Relaxed structures from a DFT study of W on Hf's site in HfO2 (P21/c)

They can include metastable forms and reference structures, such as a clean host or a free molecule. Learned potentials proposed many of the starting structures, and made any amorphous part.

A periodic cell (Hf47O96W, charge +2), relaxed in HSE06:
144
Lattice="-4.2463 10.3485 -5.2284 4.2463 10.3485 5.2284 11.134 -5.1742 -5.2284" pbc="T T T"
W 7.793 7.516 -8.944
O 6.321 6.506 -8.074
O 6.657 3.953 -7.731
O 6.747 9.022 -7.74
O 3.435 6.849 -7.065
O 8.466 6.934 -7.135
O 8.534 1.714 -7.047
Hf 5.106 2.794 -6.756
Hf -0.024 7.986 -6.748
Hf 5.099 7.996 -6.742
Hf 7.357 0.213 -6.309
Hf 2.213 5.385 -6.316
Hf 7.345 5.36 -6.301
Hf 2.212 10.572 -6.319
Hf 7.351 10.556 -6.305
O 9.122 -0.87 -6.006
O 3.921 4.275 -6.014
O 9.062 4.312 -6.031
O -1.223 9.499 -5.971
O 3.921 9.463 -6.015
O 9.062 9.458 -6.035
O 5.78 6.495 -5.39
O 10.882 6.511 -5.351
O 10.96 -3.812 -5.3
O 5.789 1.331 -5.344
O 10.914 1.29 -5.341
O 0.646 6.51 -5.344
O 0.623 11.673 -5.335
O 5.769 11.68 -5.335
O 10.898 11.686 -5.346
O 6.259 3.85 -5.119
O 1.107 9.023 -5.102
O 6.24 9.023 -5.119
O 8.11 6.081 -4.469
O 8.104 0.874 -4.425
O 2.969 6.06 -4.442
O 2.949 11.232 -4.432
O 8.091 11.227 -4.441
O -2.233 11.352 -4.357
Hf 9.776 15.283 -4.163
Hf 9.796 -0.217 -4.116
Hf 4.672 4.955 -4.145
Hf 9.804 4.954 -4.134
Hf -0.407 10.117 -4.118
Hf 4.672 10.141 -4.132
Hf 9.805 10.142 -4.136
Hf 6.905 2.372 -3.699
Hf 12.026 2.366 -3.692
Hf 1.786 7.541 -3.711
Hf 12.024 7.548 -3.701
Hf 6.911 7.553 -3.708
Hf 1.774 12.722 -3.706
Hf 6.89 12.715 -3.7
Hf 12.03 12.728 -3.701
O -1.806 13.753 -3.455
O 8.616 -1.693 -3.385
O 3.475 3.478 -3.396
O 8.616 3.471 -3.408
O 3.488 8.645 -3.405
O 8.622 8.65 -3.407
O -1.661 8.694 -3.389
O 3.464 13.834 -3.396
O 8.607 13.812 -3.415
O 10.461 1.224 -2.712
O 5.33 1.26 -2.727
O 0.206 6.447 -2.734
O 5.338 6.436 -2.745
O 10.464 6.424 -2.727
O 0.165 11.615 -2.732
O 5.317 11.61 -2.721
O 10.47 11.611 -2.729
O 5.331 16.79 -2.722
O 5.804 -1.258 -2.488
O 0.664 3.924 -2.453
O 5.805 3.915 -2.506
O 10.936 3.903 -2.496
O 0.681 9.099 -2.508
O 5.811 9.096 -2.503
O 10.945 9.093 -2.493
O 0.569 14.266 -2.526
O 5.793 14.264 -2.493
O 2.512 1.696 -1.803
O 7.65 1.703 -1.82
O 12.776 1.704 -1.817
O 2.529 6.871 -1.823
O 7.657 6.871 -1.836
O 12.781 6.875 -1.823
O 7.651 12.042 -1.829
O 2.491 12.069 -1.817
O 2.515 17.239 -1.815
Hf -0.909 2.788 -1.548
Hf 4.235 2.796 -1.532
Hf 9.359 2.8 -1.517
Hf -0.888 7.968 -1.525
Hf 4.248 7.981 -1.536
Hf 9.361 7.98 -1.523
Hf -0.888 13.142 -1.5
Hf 4.223 13.153 -1.519
Hf 1.315 0.193 -1.129
Hf 1.365 5.411 -1.099
Hf 6.472 5.385 -1.098
Hf 11.576 5.387 -1.088
Hf 1.337 10.562 -1.084
Hf 6.462 10.565 -1.082
Hf 1.328 15.745 -1.087
O 3.043 4.282 -0.782
O 8.174 4.287 -0.787
O 13.316 4.306 -0.803
O 3.044 9.467 -0.804
O 8.171 9.458 -0.78
O 3.029 14.645 -0.79
O 4.871 6.479 -0.115
O 10.021 6.507 -0.11
O 4.883 11.677 -0.107
O 5.363 3.839 0.112
O 10.494 3.85 0.12
O 0.227 9.001 0.112
O 5.36 9.004 0.107
O 10.505 9.023 0.12
O 0.239 14.191 0.11
O 5.351 14.195 0.132
O 0.247 19.384 0.112
O 0.307 3.709 0.252
O 2.078 6.031 0.806
O 7.21 6.068 0.783
O 12.354 6.073 0.781
O 2.065 11.219 0.794
O 7.21 11.242 0.795
O 2.08 16.422 0.789
Hf 3.805 4.987 1.056
Hf 8.917 4.963 1.093
Hf 3.784 10.129 1.073
Hf 8.923 10.136 1.089
Hf 3.787 15.317 1.089
Hf 6.031 7.548 1.523
Hf 11.145 7.547 1.532
Hf 6.021 12.721 1.533
O 2.609 8.626 1.809
O 7.722 8.667 1.846
O 2.607 13.815 1.821
O 4.457 6.438 2.49
O 4.437 11.599 2.508
O 4.924 9.101 2.722
Hf 3.351 7.966 3.69

A periodic cell (Hf47O96W, charge +1, net moment 1 μB), relaxed in HSE06:
144
Lattice="-4.2463 10.3485 -5.2284 4.2463 10.3485 5.2284 11.134 -5.1742 -5.2284" pbc="T T T"
Hf 7.784 7.538 -8.93
O 6.168 6.481 -7.943
O 6.677 3.945 -7.736
O 6.611 9.052 -7.675
O 8.528 6.874 -7.062
O 8.524 1.701 -7.047
O 3.533 6.879 -7.02
Hf 5.116 2.804 -6.759
W 5.097 8.014 -6.767
Hf -0.014 7.977 -6.749
Hf 7.337 0.215 -6.317
Hf 2.224 5.378 -6.297
Hf 7.318 5.414 -6.328
Hf 2.195 10.57 -6.332
Hf 7.353 10.574 -6.308
O 3.991 9.406 -6.061
O 9.033 -0.907 -5.988
O 3.916 4.278 -6.015
O 9.033 4.301 -6.027
O -1.195 9.466 -6.021
O 9.045 9.461 -6.018
O 5.69 6.554 -5.404
O 0.655 11.674 -5.353
O 10.898 -3.844 -5.337
O 5.776 1.336 -5.342
O 10.886 1.33 -5.339
O 0.645 6.508 -5.344
O 10.889 6.504 -5.347
O 5.767 11.668 -5.342
O 10.894 11.678 -5.345
O 6.202 8.984 -5.166
O 6.236 3.863 -5.115
O 1.131 9.022 -5.116
O 2.977 11.208 -4.465
O 8.082 0.87 -4.427
O 2.953 6.054 -4.433
O 8.043 6.053 -4.445
O -2.163 11.236 -4.437
O 8.073 11.217 -4.432
Hf 9.784 4.962 -4.151
Hf 9.802 -0.192 -4.147
Hf 4.661 4.957 -4.14
Hf -0.453 10.132 -4.138
Hf 4.686 10.14 -4.12
Hf 9.802 10.132 -4.14
Hf 9.793 15.315 -4.143
Hf 6.897 2.378 -3.703
Hf 12.033 2.382 -3.701
Hf 1.77 7.549 -3.696
Hf 6.893 7.549 -3.704
Hf 12.027 7.545 -3.703
Hf 1.784 12.714 -3.707
Hf 6.901 12.724 -3.695
Hf 12.026 12.722 -3.706
O 3.483 3.474 -3.401
O 8.609 3.465 -3.407
O -1.644 8.647 -3.407
O 3.488 8.649 -3.416
O 8.601 8.643 -3.412
O -1.662 13.839 -3.398
O 3.492 13.812 -3.412
O 8.609 13.821 -3.408
O 8.647 -1.726 -3.327
O 5.333 1.249 -2.723
O 10.474 1.241 -2.728
O 0.201 6.434 -2.725
O 5.333 6.428 -2.745
O 10.447 6.431 -2.736
O 0.205 11.609 -2.738
O 5.331 11.602 -2.726
O 10.453 11.613 -2.732
O 5.404 16.782 -2.712
O 5.827 -1.266 -2.492
O 0.672 3.916 -2.489
O 5.806 3.91 -2.496
O 10.924 3.916 -2.5
O 0.674 9.093 -2.499
O 5.812 9.096 -2.513
O 10.921 9.095 -2.498
O 0.678 14.261 -2.503
O 5.802 14.265 -2.493
O 2.522 1.703 -1.821
O 7.663 1.675 -1.83
O 12.777 1.71 -1.816
O 2.525 6.879 -1.823
O 7.644 6.877 -1.827
O 12.771 6.874 -1.825
O 2.529 12.041 -1.837
O 7.651 12.055 -1.82
O 2.536 17.217 -1.828
Hf -0.899 2.8 -1.523
Hf 4.227 2.808 -1.523
Hf 9.361 2.8 -1.526
Hf -0.905 7.985 -1.526
Hf 4.233 7.976 -1.53
Hf 9.355 7.971 -1.532
Hf -0.893 13.152 -1.531
Hf 4.23 13.152 -1.524
Hf 1.334 0.214 -1.089
Hf 1.333 5.394 -1.084
Hf 6.464 5.385 -1.087
Hf 11.584 5.388 -1.092
Hf 1.333 10.564 -1.089
Hf 6.467 10.567 -1.081
Hf 1.334 15.736 -1.089
O 3.042 4.292 -0.788
O 8.174 4.282 -0.789
O 13.296 4.296 -0.786
O 3.045 9.462 -0.793
O 8.182 9.47 -0.793
O 3.042 14.633 -0.786
O 4.898 6.504 -0.12
O 10.014 6.504 -0.112
O 4.895 11.687 -0.112
O 5.362 3.841 0.117
O 10.491 3.84 0.117
O 0.233 3.854 0.141
O 0.224 9.021 0.115
O 5.369 9.02 0.109
O 10.502 9.01 0.126
O 0.233 14.193 0.114
O 5.373 14.207 0.116
O 0.236 19.369 0.113
O 2.082 6.068 0.791
O 7.221 6.057 0.793
O 12.332 6.071 0.797
O 2.084 11.24 0.784
O 7.211 11.231 0.797
O 2.081 16.412 0.789
Hf 3.793 4.962 1.088
Hf 8.926 4.956 1.088
Hf 3.795 10.136 1.084
Hf 8.919 10.132 1.086
Hf 3.789 15.312 1.092
Hf 6.026 7.545 1.524
Hf 11.145 7.548 1.521
Hf 6.018 12.722 1.532
O 7.75 8.635 1.821
O 2.604 8.654 1.827
O 2.597 13.83 1.835
O 4.455 6.433 2.498
O 4.446 11.605 2.503
O 4.932 9.091 2.726
Hf 3.357 7.982 3.703

A periodic cell (Hf47O96W, net moment 2 μB), relaxed in HSE06:
144
Lattice="-4.2463 10.3485 -5.2284 4.2463 10.3485 5.2284 11.134 -5.1742 -5.2284" pbc="T T T"
Hf 7.78 7.548 -8.926
O 6.182 6.452 -7.939
O 6.682 3.931 -7.73
O 6.697 9.08 -7.734
O 8.533 6.874 -7.057
O 8.528 1.698 -7.048
O 3.454 6.895 -7.023
Hf 5.115 2.803 -6.757
Hf -0.014 7.979 -6.75
W 5.14 7.977 -6.785
Hf 7.339 0.213 -6.311
Hf 2.232 5.397 -6.31
Hf 7.324 5.41 -6.314
Hf 2.233 10.55 -6.318
Hf 7.335 10.557 -6.322
O 9.039 -0.903 -5.993
O 3.927 4.287 -6.021
O 9.043 4.295 -6.022
O -1.203 9.464 -6.022
O 3.931 9.452 -6.026
O 9.057 9.469 -6.028
O 10.895 -3.843 -5.335
O 5.772 1.33 -5.346
O 10.893 1.33 -5.341
O 0.643 6.505 -5.346
O 5.742 6.512 -5.341
O 10.897 6.505 -5.345
O 0.649 11.676 -5.344
O 5.77 11.673 -5.348
O 10.896 11.679 -5.344
O 6.232 8.985 -5.174
O 6.243 3.848 -5.113
O 1.113 9.016 -5.11
O 8.087 0.879 -4.429
O 2.95 6.044 -4.423
O 8.078 6.057 -4.438
O -2.167 11.228 -4.435
O 2.967 11.222 -4.438
O 8.076 11.216 -4.433
Hf 4.666 10.114 -4.163
Hf 9.806 -0.208 -4.134
Hf 4.672 4.963 -4.14
Hf 9.795 4.959 -4.146
Hf -0.453 10.136 -4.141
Hf 9.796 10.131 -4.143
Hf 9.794 15.31 -4.138
Hf 6.9 2.375 -3.701
Hf 12.03 2.376 -3.7
Hf 1.771 7.546 -3.7
Hf 6.89 7.543 -3.711
Hf 12.028 7.547 -3.701
Hf 1.778 12.717 -3.705
Hf 6.897 12.714 -3.701
Hf 12.027 12.721 -3.702
O 3.49 3.463 -3.408
O 8.614 3.469 -3.408
O -1.642 8.643 -3.406
O 3.479 8.643 -3.4
O 8.608 8.639 -3.416
O -1.64 13.817 -3.412
O 3.491 13.817 -3.412
O 8.611 13.816 -3.41
O 8.627 -1.693 -3.336
O 5.332 1.253 -2.732
O 10.459 1.255 -2.729
O 0.202 6.431 -2.728
O 5.327 6.429 -2.725
O 10.455 6.432 -2.731
O 0.206 11.606 -2.731
O 5.329 11.6 -2.734
O 10.455 11.608 -2.732
O 5.366 16.784 -2.723
O 5.804 -1.26 -2.496
O 0.677 3.917 -2.498
O 5.807 3.918 -2.498
O 10.931 3.92 -2.498
O 0.675 9.093 -2.496
O 5.81 9.089 -2.521
O 10.925 9.092 -2.496
O 0.679 14.265 -2.5
O 5.806 14.27 -2.497
O 2.522 1.704 -1.82
O 7.647 1.712 -1.819
O 12.772 1.708 -1.817
O 2.52 6.882 -1.815
O 7.646 6.877 -1.826
O 12.776 6.876 -1.823
O 2.524 12.052 -1.825
O 7.648 12.053 -1.821
O 2.527 17.222 -1.824
Hf -0.894 2.802 -1.525
Hf 4.237 2.798 -1.526
Hf 9.359 2.803 -1.526
Hf -0.9 7.982 -1.525
Hf 4.233 7.976 -1.529
Hf 9.355 7.973 -1.53
Hf -0.893 13.15 -1.53
Hf 4.238 13.151 -1.53
Hf 1.333 0.216 -1.085
Hf 1.335 5.389 -1.086
Hf 6.462 5.388 -1.085
Hf 11.585 5.392 -1.086
Hf 1.336 10.565 -1.088
Hf 6.46 10.563 -1.094
Hf 1.334 15.736 -1.087
O 3.049 4.293 -0.795
O 8.178 4.296 -0.792
O 13.297 4.295 -0.788
O 3.046 9.466 -0.791
O 8.177 9.468 -0.797
O 3.045 14.636 -0.791
O 4.892 6.505 -0.113
O 10.017 6.506 -0.112
O 4.891 11.679 -0.117
O 0.238 3.847 0.116
O 5.367 3.843 0.116
O 10.492 3.842 0.117
O 0.234 9.019 0.116
O 5.367 9.018 0.108
O 10.497 9.015 0.126
O 0.237 14.192 0.116
O 5.369 14.195 0.114
O 0.234 19.367 0.115
O 2.08 6.056 0.797
O 7.214 6.058 0.796
O 12.337 6.071 0.798
O 2.084 11.235 0.792
O 7.206 11.227 0.791
O 2.083 16.408 0.79
Hf 3.794 4.959 1.086
Hf 8.926 4.96 1.088
Hf 3.795 10.135 1.085
Hf 8.919 10.134 1.087
Hf 3.796 15.309 1.085
Hf 6.022 7.546 1.527
Hf 11.152 7.555 1.543
Hf 6.024 12.721 1.527
O 2.606 8.647 1.822
O 7.736 8.641 1.821
O 2.6 13.828 1.831
O 4.45 6.432 2.5
O 4.448 11.606 2.501
O 4.926 9.092 2.728
Hf 3.351 7.977 3.703

A periodic cell (Hf47O96W, charge +2), relaxed in DD-r2SCAN (22% exact exchange):
144
Lattice="-4.2408 10.328 -5.2028 4.2408 10.328 5.2028 11.0645 -5.164 -5.2028" pbc="T T T"
W 7.727 7.504 -8.901
O 6.26 6.49 -8.024
O 6.61 3.945 -7.698
O 6.703 9.002 -7.713
O 8.395 6.934 -7.088
O 8.458 1.73 -6.994
O 3.382 6.856 -7.012
Hf 5.064 2.784 -6.722
Hf -0.042 7.965 -6.715
Hf 5.058 7.975 -6.711
Hf 7.301 0.208 -6.279
Hf 7.291 5.347 -6.272
Hf 2.182 5.37 -6.285
Hf 2.182 10.546 -6.289
Hf 7.296 10.531 -6.275
O 9.074 -0.849 -5.995
O 3.899 4.286 -6.004
O 9.016 4.324 -6.019
O -1.222 9.495 -5.958
O 3.9 9.464 -6.006
O 9.014 9.458 -6.025
O 5.73 6.483 -5.358
O 10.886 -3.8 -5.266
O 5.738 1.329 -5.313
O 10.838 1.291 -5.309
O 0.621 6.498 -5.313
O 10.808 6.5 -5.318
O 0.599 11.652 -5.305
O 5.72 11.657 -5.304
O 10.823 11.665 -5.315
O 6.22 3.839 -5.099
O 1.093 9.003 -5.083
O 6.203 9.001 -5.101
O 8.037 0.852 -4.386
O 2.927 6.027 -4.402
O 8.045 6.05 -4.432
O 2.908 11.188 -4.392
O 8.025 11.184 -4.403
O -2.244 11.311 -4.322
Hf 9.737 -0.213 -4.098
Hf 4.639 4.948 -4.125
Hf 9.747 4.947 -4.114
Hf -0.417 10.101 -4.099
Hf 4.639 10.123 -4.113
Hf 9.747 10.124 -4.115
Hf 9.718 15.255 -4.14
Hf 6.859 2.37 -3.681
Hf 11.955 2.364 -3.674
Hf 1.764 7.529 -3.692
Hf 6.865 7.541 -3.69
Hf 11.953 7.535 -3.683
Hf 1.753 12.699 -3.688
Hf 6.844 12.692 -3.682
Hf 11.959 12.705 -3.683
O -1.793 13.709 -3.456
O 8.581 -1.712 -3.388
O 3.463 3.45 -3.398
O 8.579 3.443 -3.41
O 3.475 8.606 -3.407
O 8.584 8.612 -3.408
O -1.65 8.658 -3.389
O 3.452 13.784 -3.398
O 8.571 13.763 -3.417
O 10.396 1.217 -2.693
O 5.29 1.254 -2.709
O 0.189 6.431 -2.715
O 5.298 6.42 -2.726
O 10.399 6.409 -2.709
O 0.15 11.589 -2.714
O 5.276 11.583 -2.703
O 10.404 11.585 -2.71
O 5.29 16.754 -2.704
O 5.776 -1.254 -2.481
O 5.777 3.909 -2.498
O 10.882 3.897 -2.489
O 0.677 9.082 -2.5
O 5.782 9.079 -2.497
O 10.891 9.077 -2.486
O 0.567 14.236 -2.518
O 5.765 14.237 -2.487
O 0.661 3.917 -2.448
O 2.482 1.711 -1.778
O 7.593 1.719 -1.794
O 12.694 1.722 -1.789
O 2.496 6.877 -1.795
O 7.6 6.876 -1.81
O 12.699 6.883 -1.795
O 7.595 12.037 -1.803
O 2.459 12.065 -1.789
O 2.483 17.224 -1.789
Hf -0.907 2.78 -1.539
Hf 4.212 2.787 -1.525
Hf 9.311 2.79 -1.51
Hf -0.886 7.949 -1.517
Hf 4.224 7.96 -1.529
Hf 9.313 7.96 -1.516
Hf -0.885 13.111 -1.493
Hf 4.199 13.123 -1.511
Hf 1.305 0.19 -1.123
Hf 1.351 5.395 -1.092
Hf 6.435 5.37 -1.093
Hf 11.515 5.373 -1.083
Hf 1.326 10.536 -1.079
Hf 6.425 10.54 -1.078
Hf 1.317 15.709 -1.083
O 3.039 4.292 -0.795
O 8.147 4.297 -0.802
O 13.266 4.32 -0.818
O 3.041 9.468 -0.818
O 8.143 9.458 -0.794
O 3.027 14.636 -0.805
O 4.841 6.469 -0.11
O 9.966 6.495 -0.104
O 4.853 11.655 -0.101
O 5.342 3.829 0.107
O 10.45 3.839 0.114
O 0.234 8.982 0.107
O 5.34 8.984 0.102
O 10.461 9.002 0.113
O 0.245 14.16 0.104
O 5.332 14.165 0.125
O 0.253 19.345 0.108
O 0.315 3.703 0.238
O 2.054 5.997 0.821
O 7.163 6.035 0.797
O 12.282 6.04 0.796
O 2.043 11.176 0.809
O 7.163 11.199 0.809
O 2.058 16.368 0.803
Hf 3.789 4.979 1.053
Hf 8.879 4.955 1.088
Hf 3.771 10.111 1.068
Hf 8.884 10.119 1.083
Hf 3.774 15.289 1.084
Hf 6.004 7.535 1.515
Hf 11.093 7.534 1.524
Hf 5.994 12.699 1.525
O 2.616 8.587 1.782
O 7.703 8.629 1.82
O 2.614 13.767 1.795
O 4.435 6.421 2.483
O 4.416 11.572 2.502
O 4.914 9.084 2.703
Hf 3.347 7.948 3.673

A periodic cell (Hf47O96W, charge +1, net moment 1 μB), relaxed in DD-r2SCAN (22% exact exchange):
144
Lattice="-4.2408 10.328 -5.2028 4.2408 10.328 5.2028 11.0645 -5.164 -5.2028" pbc="T T T"
Hf 7.718 7.527 -8.886
O 6.107 6.466 -7.899
O 6.628 3.939 -7.703
O 6.562 9.036 -7.644
O 8.448 1.717 -6.995
O 3.484 6.877 -6.972
O 8.451 6.881 -7.008
Hf 5.072 2.795 -6.725
Hf -0.032 7.958 -6.715
W 5.054 7.995 -6.735
Hf 7.28 0.211 -6.286
Hf 2.193 5.363 -6.267
Hf 7.263 5.398 -6.295
Hf 2.166 10.545 -6.299
Hf 7.296 10.55 -6.277
O 8.985 -0.886 -5.976
O 3.893 4.289 -6.002
O 8.985 4.312 -6.014
O 3.964 9.405 -6.044
O -1.193 9.467 -6.009
O 8.997 9.463 -6.007
O 5.64 6.543 -5.37
O 10.823 -3.834 -5.305
O 5.725 1.335 -5.31
O 10.81 1.329 -5.308
O 0.62 6.497 -5.313
O 10.814 6.493 -5.315
O 5.716 11.647 -5.311
O 0.63 11.652 -5.32
O 10.818 11.656 -5.313
O 6.197 3.852 -5.094
O 1.116 9.001 -5.095
O 6.164 8.965 -5.144
O 8.015 0.848 -4.388
O 2.913 6.024 -4.394
O 7.976 6.02 -4.404
O -2.181 11.193 -4.396
O 2.936 11.168 -4.425
O 8.005 11.174 -4.391
Hf 9.742 -0.189 -4.126
Hf 4.628 4.95 -4.119
Hf 9.725 4.955 -4.129
Hf -0.462 10.115 -4.117
Hf 4.652 10.123 -4.099
Hf 9.743 10.115 -4.119
Hf 9.734 15.288 -4.122
Hf 6.85 2.376 -3.685
Hf 11.961 2.38 -3.683
Hf 1.75 7.538 -3.677
Hf 6.846 7.537 -3.687
Hf 11.955 7.533 -3.685
Hf 1.762 12.692 -3.689
Hf 6.855 12.702 -3.678
Hf 11.954 12.7 -3.687
O 3.471 3.447 -3.402
O 8.571 3.438 -3.408
O -1.632 8.609 -3.408
O 3.474 8.613 -3.414
O 8.563 8.605 -3.414
O -1.649 13.79 -3.399
O 3.479 13.765 -3.412
O 8.571 13.773 -3.409
O 8.603 -1.738 -3.326
O 5.292 1.244 -2.704
O 10.407 1.237 -2.709
O 0.185 6.419 -2.706
O 5.292 6.413 -2.725
O 10.381 6.416 -2.716
O 0.189 11.583 -2.718
O 5.29 11.577 -2.707
O 10.387 11.587 -2.713
O 5.361 16.748 -2.693
O 5.798 -1.262 -2.484
O 0.668 3.91 -2.482
O 5.777 3.904 -2.489
O 10.869 3.911 -2.492
O 0.669 9.077 -2.491
O 5.783 9.08 -2.505
O 10.866 9.078 -2.491
O 0.673 14.235 -2.496
O 5.772 14.239 -2.485
O 2.49 1.72 -1.793
O 7.607 1.69 -1.804
O 12.693 1.727 -1.788
O 2.493 6.885 -1.795
O 7.587 6.884 -1.8
O 12.689 6.88 -1.798
O 2.497 12.037 -1.809
O 7.593 12.051 -1.793
O 2.503 17.203 -1.8
Hf -0.897 2.791 -1.515
Hf 4.204 2.798 -1.515
Hf 9.312 2.791 -1.518
Hf -0.904 7.965 -1.518
Hf 4.209 7.957 -1.521
Hf 9.306 7.952 -1.523
Hf -0.892 13.122 -1.523
Hf 4.207 13.122 -1.515
Hf 1.322 0.21 -1.084
Hf 1.322 5.38 -1.078
Hf 6.427 5.371 -1.082
Hf 11.522 5.374 -1.087
Hf 1.321 10.54 -1.082
Hf 6.43 10.542 -1.076
Hf 1.322 15.702 -1.083
O 3.039 4.304 -0.802
O 8.145 4.293 -0.802
O 13.243 4.307 -0.8
O 3.041 9.463 -0.806
O 8.153 9.471 -0.806
O 3.039 14.624 -0.8
O 4.866 6.493 -0.114
O 9.958 6.493 -0.106
O 4.863 11.665 -0.105
O 0.237 3.843 0.135
O 5.342 3.831 0.112
O 10.447 3.831 0.112
O 0.229 9.001 0.11
O 5.349 8.999 0.104
O 10.456 8.99 0.12
O 0.238 14.162 0.108
O 5.353 14.175 0.111
O 0.241 19.328 0.108
O 2.059 6.035 0.807
O 7.173 6.024 0.808
O 12.261 6.04 0.809
O 2.062 11.197 0.799
O 7.164 11.188 0.812
O 2.058 16.359 0.803
Hf 8.886 4.949 1.084
Hf 3.779 4.956 1.084
Hf 3.78 10.119 1.08
Hf 8.88 10.115 1.082
Hf 3.775 15.285 1.087
Hf 5.999 7.534 1.517
Hf 11.092 7.536 1.513
Hf 5.991 12.7 1.525
O 2.61 8.616 1.8
O 7.732 8.597 1.795
O 2.603 13.782 1.808
O 4.433 6.419 2.491
O 4.425 11.58 2.496
O 4.922 9.075 2.708
Hf 3.353 7.962 3.685

A periodic cell (Hf47O96W, net moment 2 μB), relaxed in DD-r2SCAN (22% exact exchange):
144
Lattice="-4.2408 10.328 -5.2028 4.2408 10.328 5.2028 11.0645 -5.164 -5.2028" pbc="T T T"
Hf 7.714 7.536 -8.882
O 6.125 6.434 -7.896
O 6.632 3.923 -7.696
O 6.646 9.066 -7.699
O 8.452 1.714 -6.996
O 3.4 6.896 -6.973
O 8.457 6.88 -7.003
Hf 5.071 2.794 -6.723
Hf -0.033 7.96 -6.717
W 5.095 7.96 -6.75
Hf 7.282 0.209 -6.28
Hf 2.199 5.382 -6.279
Hf 7.269 5.393 -6.283
Hf 2.199 10.527 -6.287
Hf 7.28 10.535 -6.29
O 8.99 -0.882 -5.981
O 3.903 4.298 -6.008
O 8.995 4.305 -6.009
O -1.201 9.467 -6.01
O 3.904 9.454 -6.011
O 9.008 9.471 -6.015
O 10.819 -3.833 -5.305
O 5.721 1.33 -5.313
O 10.817 1.33 -5.309
O 0.618 6.494 -5.314
O 5.694 6.501 -5.312
O 10.82 6.494 -5.312
O 0.622 11.655 -5.312
O 5.719 11.653 -5.316
O 10.819 11.658 -5.311
O 6.203 3.838 -5.092
O 1.098 8.997 -5.089
O 6.191 8.967 -5.149
O 8.02 0.859 -4.39
O 2.909 6.014 -4.384
O 8.011 6.024 -4.397
O -2.185 11.186 -4.394
O 2.924 11.182 -4.398
O 8.009 11.174 -4.392
Hf 9.746 -0.204 -4.113
Hf 4.638 4.957 -4.119
Hf 9.736 4.953 -4.124
Hf -0.462 10.119 -4.12
Hf 4.632 10.098 -4.139
Hf 9.737 10.114 -4.121
Hf 9.736 15.283 -4.117
Hf 6.853 2.373 -3.682
Hf 11.958 2.375 -3.681
Hf 1.75 7.535 -3.681
Hf 6.843 7.531 -3.693
Hf 11.955 7.535 -3.682
Hf 1.756 12.696 -3.686
Hf 6.85 12.693 -3.683
Hf 11.955 12.698 -3.683
O 3.476 3.437 -3.409
O 8.575 3.442 -3.408
O -1.631 8.606 -3.407
O 3.465 8.607 -3.399
O 8.57 8.601 -3.417
O -1.628 13.769 -3.412
O 3.477 13.769 -3.412
O 8.572 13.769 -3.411
O 8.583 -1.705 -3.335
O 5.291 1.249 -2.713
O 10.392 1.251 -2.709
O 0.186 6.416 -2.709
O 5.286 6.415 -2.707
O 10.388 6.417 -2.711
O 0.189 11.581 -2.712
O 5.287 11.575 -2.715
O 10.389 11.582 -2.712
O 5.321 16.75 -2.704
O 5.773 -1.255 -2.488
O 0.672 3.912 -2.49
O 5.776 3.913 -2.49
O 10.876 3.914 -2.49
O 0.67 9.077 -2.488
O 5.78 9.074 -2.511
O 10.871 9.076 -2.488
O 0.674 14.239 -2.492
O 5.776 14.244 -2.489
O 2.488 1.721 -1.792
O 7.588 1.728 -1.792
O 12.689 1.725 -1.79
O 2.487 6.888 -1.787
O 7.587 6.885 -1.797
O 12.693 6.882 -1.796
O 2.491 12.049 -1.797
O 7.59 12.05 -1.793
O 2.493 17.209 -1.796
Hf -0.893 2.793 -1.516
Hf 4.212 2.79 -1.518
Hf 9.31 2.794 -1.517
Hf -0.899 7.962 -1.517
Hf 4.208 7.958 -1.52
Hf 9.306 7.954 -1.521
Hf -0.893 13.121 -1.521
Hf 4.213 13.121 -1.521
Hf 1.321 0.212 -1.08
Hf 1.323 5.376 -1.08
Hf 6.425 5.375 -1.08
Hf 11.523 5.379 -1.08
Hf 1.323 10.541 -1.082
Hf 6.423 10.539 -1.088
Hf 1.322 15.702 -1.081
O 3.045 4.305 -0.809
O 8.149 4.308 -0.805
O 13.243 4.307 -0.802
O 3.043 9.468 -0.804
O 8.148 9.47 -0.811
O 3.041 14.628 -0.805
O 4.86 6.494 -0.107
O 9.96 6.496 -0.106
O 4.86 11.658 -0.11
O 0.242 3.837 0.112
O 5.346 3.834 0.111
O 10.447 3.833 0.112
O 0.239 8.999 0.111
O 5.347 8.998 0.103
O 10.451 8.995 0.12
O 0.242 14.162 0.111
O 5.348 14.164 0.109
O 0.239 19.326 0.11
O 2.056 6.023 0.812
O 7.165 6.026 0.811
O 12.266 6.041 0.811
O 2.061 11.193 0.807
O 7.158 11.185 0.806
O 2.059 16.356 0.805
Hf 3.779 4.952 1.082
Hf 8.886 4.954 1.084
Hf 3.78 10.119 1.081
Hf 8.879 10.117 1.083
Hf 3.781 15.282 1.081
Hf 5.994 7.534 1.52
Hf 11.099 7.542 1.536
Hf 5.996 12.7 1.52
O 2.612 8.609 1.796
O 7.717 8.603 1.794
O 2.606 13.78 1.804
O 4.428 6.417 2.494
O 4.426 11.581 2.494
O 4.915 9.076 2.71
Hf 3.346 7.959 3.686
